Relaxed surfaces of Y2CrNiSi4 (Pmmn)

Miller indices refer to the conventional cell with roughly a = 4.0 Å, b = 4.0 Å, c = 17.2 Å. A slab's termination, or an adsorbate's site, needn't be the most stable one. Unless it was free, the lattice is the bulk crystal's, which may come from another functional.

A (001) slab (8 Cr, 8 Ni, 32 Si and 16 Y atoms, net moment 0.3 μB), relaxed in r2SCAN with the first 46 atoms held:
64
Lattice="3.9859 0 0 0 8.0277 0 0 0 47.9419" pbc="T T F"
Y 0.996 1.003 12.98
Y 0.996 5.017 12.98
Si 2.989 3.01 14.122
Si 2.989 7.024 14.122
Si 0.996 3.01 15.371
Si 0.996 7.024 15.371
Y 2.989 1.003 16.422
Y 2.989 5.017 16.422
Ni 0.996 3.01 17.612
Ni 0.996 7.024 17.612
Si 0.996 1.003 18.753
Si 2.989 3.01 18.769
Si 0.996 5.017 18.753
Si 2.989 7.024 18.769
Ni 2.989 1.003 19.91
Ni 2.989 5.017 19.91
Y 0.996 3.01 21.099
Y 0.996 7.024 21.099
Si 2.989 1.003 22.151
Si 2.989 5.017 22.151
Si 0.996 1.003 23.4
Si 0.996 5.017 23.4
Y 2.989 3.01 24.542
Y 2.989 7.024 24.542
Si 0.996 1.003 25.753
Si 0.996 5.017 25.753
Cr 2.989 1.003 27.202
Cr 0.996 3.01 27.212
Cr 2.989 5.017 27.202
Cr 0.996 7.024 27.212
Si 2.989 3.01 28.66
Si 2.989 7.024 28.66
Y 0.996 1.003 29.872
Y 0.996 5.017 29.872
Si 2.989 3.01 31.014
Si 2.989 7.024 31.014
Si 0.996 3.01 32.263
Si 0.996 7.024 32.263
Y 2.989 1.003 33.314
Y 2.989 5.017 33.314
Ni 0.996 3.01 34.504
Ni 0.996 7.024 34.504
Si 0.996 1.003 35.645
Si 0.996 5.017 35.645
Si 2.989 3.01 35.66
Si 2.989 7.024 35.66
Y 2.989 3.01 7.974
Y 2.989 7.024 7.974
Si 0.996 1.003 8.721
Si 0.996 5.017 8.721
Cr 2.989 1.003 10.3
Cr 0.996 3.01 10.305
Cr 2.989 5.017 10.3
Cr 0.996 7.024 10.304
Si 2.989 3.01 11.768
Si 2.989 7.024 11.768
Ni 2.989 1.015 36.841
Ni 2.989 5.006 36.841
Y 0.996 7.024 37.754
Y 0.996 3.01 38.108
Si 2.989 0.947 39.193
Si 2.989 5.073 39.193
Si 0.996 0.237 40.39
Si 0.996 5.783 40.39

A (001) slab (8 Cr, 8 Ni, 32 Si and 16 Y atoms, net moment 0.1 μB), relaxed in r2SCAN with the first 48 atoms held:
64
Lattice="5.6567 0 0 0.0396 5.6565 0 0 0 49.0839" pbc="T T F"
Si 1.414 0 12.281
Si 4.243 0 12.297
Si 1.434 2.828 12.297
Si 4.262 2.828 12.281
Ni 0.01 1.414 13.438
Ni 2.858 4.242 13.438
Y 2.838 1.414 14.628
Y 0.03 4.242 14.628
Si 0.01 1.414 15.679
Si 2.858 4.242 15.679
Si 1.414 0 16.928
Si 4.262 2.828 16.928
Y 4.243 0 18.07
Y 1.434 2.828 18.07
Si 1.414 0 19.281
Si 4.262 2.828 19.281
Cr 0.01 1.414 20.73
Cr 2.838 1.414 20.74
Cr 0.03 4.242 20.74
Cr 2.858 4.242 20.73
Si 4.243 0 22.189
Si 1.434 2.828 22.189
Y 1.414 0 23.4
Y 4.262 2.828 23.4
Si 4.243 0 24.542
Si 1.434 2.828 24.542
Si 2.838 1.414 25.791
Si 0.03 4.242 25.791
Y 0.01 1.414 26.842
Y 2.858 4.242 26.842
Ni 2.838 1.414 28.032
Ni 0.03 4.242 28.032
Si 1.414 0 29.173
Si 4.243 0 29.189
Si 1.434 2.828 29.189
Si 4.262 2.828 29.173
Ni 0.01 1.414 30.33
Ni 2.858 4.242 30.33
Y 2.838 1.414 31.52
Y 0.03 4.242 31.52
Si 0.01 1.414 32.571
Si 2.858 4.242 32.571
Si 1.414 0 33.82
Si 4.262 2.828 33.82
Y 4.243 0 34.962
Y 1.434 2.828 34.962
Si 1.414 0 36.173
Si 4.262 2.828 36.173
Si 4.243 0 7.607
Si 2.922 1.33 8.893
Si 5.603 4.327 8.893
Y 0.054 1.457 9.931
Y 2.814 4.199 9.931
Ni 2.848 1.404 11.158
Ni 5.676 4.253 11.158
Cr 2.87 1.382 37.642
Cr 5.635 1.383 37.642
Cr 2.89 4.274 37.642
Cr 5.654 4.274 37.642
Si 1.434 2.828 39.074
Si 4.243 0 39.264
Y 1.414 0 40.284
Y 4.262 2.828 40.284
Si 1.434 2.828 41.396

A (112) slab (16 Cr, 16 Ni, 64 Si and 32 Y atoms, net moment 0.3 μB), relaxed in r2SCAN with the first 48 atoms held:
128
Lattice="5.6567 0 0 -0.0791 35.6277 0 0 0 26.0309" pbc="T T F"
Y 4.262 9.328 11.076
Y 4.223 27.142 11.076
Si 2.838 14.19 11.213
Si 2.799 32.004 11.213
Si 1.434 10.325 11.41
Si 1.394 28.139 11.41
Si 0.03 6.654 11.672
Si 2.858 6.669 11.677
Si -0.01 24.468 11.672
Si 2.818 24.483 11.677
Si 1.454 2.998 11.939
Si 1.414 20.812 11.939
Si 0.01 16.947 12.136
Si -0.03 34.761 12.136
Y 4.282 3.995 12.273
Y 4.243 21.809 12.273
Y 2.878 0.282 12.521
Y 2.838 18.096 12.521
Ni 1.454 5.123 12.651
Ni 1.414 22.937 12.651
Si 0.049 1.365 12.883
Si 0.01 19.179 12.883
Cr 1.434 15.115 13.014
Cr 4.262 15.125 13.017
Cr 1.394 32.929 13.014
Cr 4.223 32.939 13.017
Si 0.03 11.061 13.148
Si -0.01 28.875 13.148
Ni 4.282 7.302 13.38
Ni 4.243 25.116 13.38
Y 2.858 12.144 13.51
Y 2.818 29.957 13.51
Y 1.454 8.43 13.758
Y 1.414 26.244 13.758
Si 0.03 13.292 13.895
Si -0.01 31.106 13.895
Si 4.282 9.427 14.092
Si 4.243 27.241 14.092
Si 0.049 5.771 14.359
Si 2.878 5.756 14.354
Si 0.01 23.585 14.359
Si 2.838 23.57 14.354
Si 4.302 2.1 14.621
Si 4.262 19.914 14.621
Si 2.858 16.049 14.818
Si 2.818 33.863 14.818
Y 1.474 3.097 14.955
Y 1.434 20.911 14.955
Si 0.101 12.636 7.718
Cr 1.401 16.774 7.822
Cr 4.235 16.802 7.812
Si 0.077 30.607 7.82
Y 2.822 13.767 8.214
Y 2.787 31.727 8.306
Ni 4.246 8.893 8.38
Si -0.018 14.832 8.427
Ni 4.206 26.783 8.362
Y 1.386 10.153 8.507
Y 1.34 28.041 8.487
Si 4.136 29.012 8.521
Si 4.179 11.115 8.558
Si -0.054 32.786 8.574
Si 0.206 7.466 9.04
Si 2.643 7.478 9.045
Si 0.165 25.342 8.999
Si 2.602 25.35 9.004
Si 4.328 21.72 9.24
Si 4.363 3.823 9.265
Si 2.855 0.013 9.474
Si 2.815 17.961 9.485
Y 1.418 4.837 9.661
Y 1.38 22.724 9.66
Y 5.65 1.157 9.915
Ni 4.244 6.016 9.88
Y -0.041 19.078 9.914
Ni 4.207 23.898 9.863
Si 2.831 2.26 10.06
Si 2.794 20.195 10.061
Cr 4.274 16.005 10.24
Cr 1.391 16.017 10.255
Cr 1.367 33.836 10.3
Cr 4.215 33.827 10.291
Si 2.881 11.922 10.473
Si 2.841 29.747 10.468
Y 0.02 13.008 10.826
Ni 1.384 26.038 10.849
Ni 1.425 8.223 10.865
Y -0.024 30.819 10.869
Ni 4.311 4.202 15.166
Y 0.024 17.234 15.162
Ni 4.272 22.015 15.182
Y -0.02 35.045 15.204
Si 2.855 0.503 15.558
Si 2.816 18.306 15.563
Cr 1.442 14.227 15.74
Cr 4.289 14.217 15.731
Cr 1.383 32.048 15.791
Cr 4.266 32.036 15.776
Si 2.905 10.165 15.97
Si 2.863 27.858 15.97
Y 0.086 11.268 16.116
Y 0.041 28.976 16.117
Ni 1.491 6.409 16.15
Ni 1.45 24.156 16.168
Y 4.318 7.588 16.37
Y 4.277 25.329 16.371
Si 2.841 30.092 16.546
Si 2.881 12.412 16.557
Si 1.373 8.602 16.766
Si 1.328 26.334 16.791
Si 3.093 4.947 16.986
Si 5.53 4.959 16.991
Si 3.055 22.703 17.027
Si 5.492 22.711 17.032
Si 1.557 1.31 17.473
Y 4.35 2.272 17.524
Si 0.054 15.268 17.457
Si 1.521 19.041 17.51
Y 4.316 20.012 17.544
Si 0.018 33.221 17.604
Ni 1.49 3.532 17.651
Y 2.87 16.326 17.725
Ni 1.451 21.27 17.669
Y 2.834 34.286 17.817
Si 5.579 17.446 18.211
Cr 1.422 31.251 18.219
Cr 4.256 31.28 18.209
Si 5.556 35.417 18.313

A (111) slab (16 Cr, 16 Ni, 64 Si and 32 Y atoms, net moment 0.2 μB), relaxed in r2SCAN with the first 56 atoms held:
128
Lattice="5.6567 0 0 -0.0396 34.2541 0 0 0 26.4599" pbc="T T F"
Si -0.01 13.139 11.206
Si 2.799 30.266 11.206
Si 1.414 4.987 11.275
Si 4.223 22.114 11.275
Y 4.243 6.024 11.449
Y 2.818 14.265 11.395
Y 1.394 23.151 11.449
Y -0.03 31.392 11.395
Ni 1.414 7.197 11.645
Si -0.01 15.46 11.595
Ni 4.223 24.324 11.645
Si 2.799 32.587 11.595
Ni 4.243 9.463 12.025
Ni 1.394 26.59 12.025
Si 0.01 1.2 12.075
Si 2.818 18.327 12.075
Y 1.414 10.637 12.221
Y 4.223 27.764 12.221
Y 2.838 2.395 12.275
Y -0.01 19.522 12.275
Si 4.243 11.673 12.395
Si 1.394 28.8 12.395
Si 0.01 3.521 12.464
Si 2.818 20.648 12.464
Si 0.01 8.104 13.231
Si 2.838 8.089 13.228
Cr 1.414 16.665 13.231
Cr 4.243 16.655 13.229
Si -0.01 25.216 13.228
Si 2.818 25.231 13.231
Cr 1.394 33.782 13.229
Cr 4.223 33.792 13.231
Si 2.838 12.672 13.996
Si -0.01 29.799 13.996
Si 4.262 4.52 14.065
Si 1.414 21.647 14.065
Y 1.434 5.556 14.238
Y 0.01 13.798 14.184
Y 4.243 22.684 14.238
Y 2.818 30.925 14.184
Ni 4.262 6.73 14.435
Si 2.838 14.993 14.384
Ni 1.414 23.857 14.435
Si -0.01 32.12 14.384
Ni 1.434 8.996 14.814
Ni 4.243 26.123 14.814
Si 2.858 0.733 14.865
Si 0.01 17.86 14.865
Y 4.262 10.169 15.011
Y 1.414 27.297 15.011
Y 0.03 1.928 15.065
Y 2.838 19.055 15.065
Si 1.434 11.206 15.184
Si 4.243 28.333 15.184
Si 2.858 3.054 15.253
Si 0.01 20.181 15.253
Cr 1.397 0.396 7.834
Cr 4.233 0.421 7.827
Si 4.31 5.547 8.419
Si 2.917 13.585 8.43
Si 1.458 22.567 8.445
Si 0.049 30.551 8.365
Y 2.776 31.741 8.688
Si 5.599 32.829 8.741
Y 1.385 6.625 8.767
Y 5.628 14.763 8.75
Si 2.799 15.859 8.844
Y 4.195 23.681 8.78
Ni 4.209 7.7 8.942
Ni 1.347 24.727 8.941
Si 2.81 1.835 9.287
Ni 1.375 9.909 9.338
Si 5.622 18.819 9.305
Ni 4.187 26.983 9.348
Si 1.315 12.143 9.39
Y 5.611 2.991 9.531
Si 2.787 4.133 9.492
Y 4.167 11.096 9.476
Si 5.593 21.132 9.517
Y 1.328 28.178 9.5
Si 4.133 29.206 9.458
Y 2.759 19.998 9.553
Cr 4.259 -0.001 10.346
Cr 1.404 0.016 10.357
Si 2.814 8.593 10.444
Si 5.62 8.581 10.439
Cr 1.397 17.132 10.389
Cr 4.225 17.15 10.395
Si -0.01 25.69 10.441
Si 2.748 25.674 10.426
Si 0.029 7.612 16.049
Si 2.873 7.625 16.046
Si 0.033 24.786 16.046
Si 2.825 24.77 16.049
Cr 1.406 33.327 16.047
Cr 4.251 33.312 16.037
Cr 1.45 16.189 16.087
Cr 4.241 16.208 16.099
Si 1.472 3.937 16.934
Si 0.06 12.131 16.915
Y 2.887 13.257 16.904
Si 4.27 21.129 16.876
Si 2.871 29.384 16.901
Y 0.043 30.5 16.896
Y 4.303 5.105 17.093
Ni 1.465 6.13 17.122
Y 1.445 22.293 17.071
Ni 4.271 23.306 17.113
Si 2.847 31.688 17.142
Si 0.037 14.414 17.154
Si 0.05 0.319 17.595
Ni 4.294 8.594 17.635
Ni 1.448 25.793 17.635
Y 2.86 1.394 17.699
Si 2.86 17.615 17.698
Y 1.47 9.715 17.753
Y 0.017 18.689 17.768
Y 4.278 26.924 17.754
Si 1.313 28.025 17.94
Si 4.162 10.809 17.975
Si 5.596 2.57 18.074
Si 2.775 19.869 18.146
Si 0.17 7.226 18.626
Si 2.753 7.222 18.621
Cr 1.448 15.813 18.633
Cr 4.269 15.79 18.639
Si 2.984 24.417 18.614
Si 5.55 24.419 18.605

A (110) slab (16 Cr, 16 Ni, 64 Si and 32 Y atoms), relaxed in r2SCAN with the first 64 atoms held:
128
Lattice="5.6567 0 0 0 33.7839 0 0 0 28.0272" pbc="T T F"
Si 0.01 1.454 11.892
Y 2.838 2.665 11.892
Si 0.01 3.807 11.892
Si 2.838 8.438 11.892
Si 0.01 8.454 11.892
Si 2.838 13.085 11.892
Y 0.01 14.227 11.892
Si 2.838 15.438 11.892
Si 0.01 18.346 11.892
Y 2.838 19.557 11.892
Si 0.01 20.699 11.892
Si 0.01 25.346 11.892
Si 2.838 25.33 11.892
Si 2.838 29.977 11.892
Y 0.01 31.119 11.892
Si 2.838 32.33 11.892
Cr 4.262 0.005 13.307
Si 4.262 5.056 13.307
Y 1.434 6.107 13.307
Ni 4.262 7.297 13.307
Ni 1.434 9.595 13.307
Y 4.262 10.785 13.307
Si 1.434 11.836 13.307
Cr 1.434 16.887 13.307
Cr 4.262 16.897 13.307
Si 4.262 21.948 13.307
Y 1.434 22.999 13.307
Ni 4.262 24.189 13.307
Ni 1.434 26.487 13.307
Y 4.262 27.677 13.307
Si 1.434 28.728 13.307
Cr 1.434 33.779 13.307
Si 2.858 1.454 14.721
Y 0.03 2.665 14.721
Si 2.858 3.807 14.721
Si 0.03 8.438 14.721
Si 2.858 8.454 14.721
Si 0.03 13.085 14.721
Y 2.858 14.227 14.721
Si 0.03 15.438 14.721
Si 2.858 18.346 14.721
Y 0.03 19.557 14.721
Si 2.858 20.699 14.721
Si 0.03 25.33 14.721
Si 2.858 25.346 14.721
Si 0.03 29.977 14.721
Y 2.858 31.119 14.721
Si 0.03 32.33 14.721
Cr 1.454 0.005 16.135
Si 1.454 5.056 16.135
Y 4.282 6.107 16.135
Ni 1.454 7.297 16.135
Ni 4.282 9.595 16.135
Y 1.454 10.785 16.135
Si 4.282 11.836 16.135
Cr 1.454 16.897 16.135
Cr 4.282 16.887 16.135
Si 1.454 21.948 16.135
Y 4.282 22.999 16.135
Ni 1.454 24.189 16.135
Ni 4.282 26.487 16.135
Y 1.454 27.677 16.135
Si 4.282 28.728 16.135
Cr 4.282 33.779 16.135
Cr 4.254 0.018 7.859
Cr 1.43 33.764 7.858
Si 2.826 1.676 9.043
Si 2.93 3.986 9.041
Si 0.102 29.798 9.041
Si 5.655 32.108 9.04
Si 0.115 13.058 9.076
Si 0 15.372 9.116
Si 2.828 18.412 9.116
Si 2.943 20.726 9.076
Y 0.001 2.757 9.162
Y 2.822 14.281 9.203
Y 5.65 19.503 9.203
Y 2.829 31.026 9.162
Si 1.356 5.124 10.346
Si 4.175 11.803 10.274
Si 1.346 21.981 10.275
Si 4.185 28.66 10.346
Cr 1.422 0.016 10.39
Cr 1.421 16.906 10.429
Cr 4.249 16.878 10.429
Cr 4.252 33.767 10.39
Y 1.37 10.76 10.528
Y 4.198 23.024 10.528
Y 4.207 6.161 10.552
Ni 1.407 7.324 10.586
Ni 4.235 9.603 10.596
Ni 1.407 24.18 10.596
Ni 4.235 26.46 10.586
Y 1.378 27.623 10.552
Si 0.064 1.43 17.503
Y 2.91 2.623 17.462
Y 0.082 14.132 17.49
Si 2.888 15.319 17.516
Si 0.06 18.465 17.517
Y 2.91 19.653 17.489
Y 0.081 31.161 17.462
Si 2.892 32.354 17.503
Si 0.046 8.437 17.573
Si 2.886 8.428 17.573
Si 2.874 25.347 17.573
Si 0.058 25.356 17.572
Si 0.093 3.741 17.659
Si 2.914 13.026 17.699
Si 0.085 20.758 17.699
Si 2.921 30.043 17.659
Cr 1.475 16.886 18.782
Cr 4.303 16.898 18.782
Si 4.167 4.884 18.884
Y 1.474 6.143 18.944
Ni 4.304 7.102 18.88
Y 4.314 10.761 18.924
Y 1.485 23.023 18.924
Ni 1.475 26.682 18.88
Y 4.303 27.641 18.944
Si 1.339 28.9 18.884
Ni 1.477 9.646 18.969
Si 1.351 11.889 18.952
Si 4.179 21.895 18.952
Ni 4.305 24.138 18.969
Si 2.992 8.434 20.167
Si 5.608 8.432 20.178
Si 0.164 25.349 20.166
Si 2.779 25.352 20.178
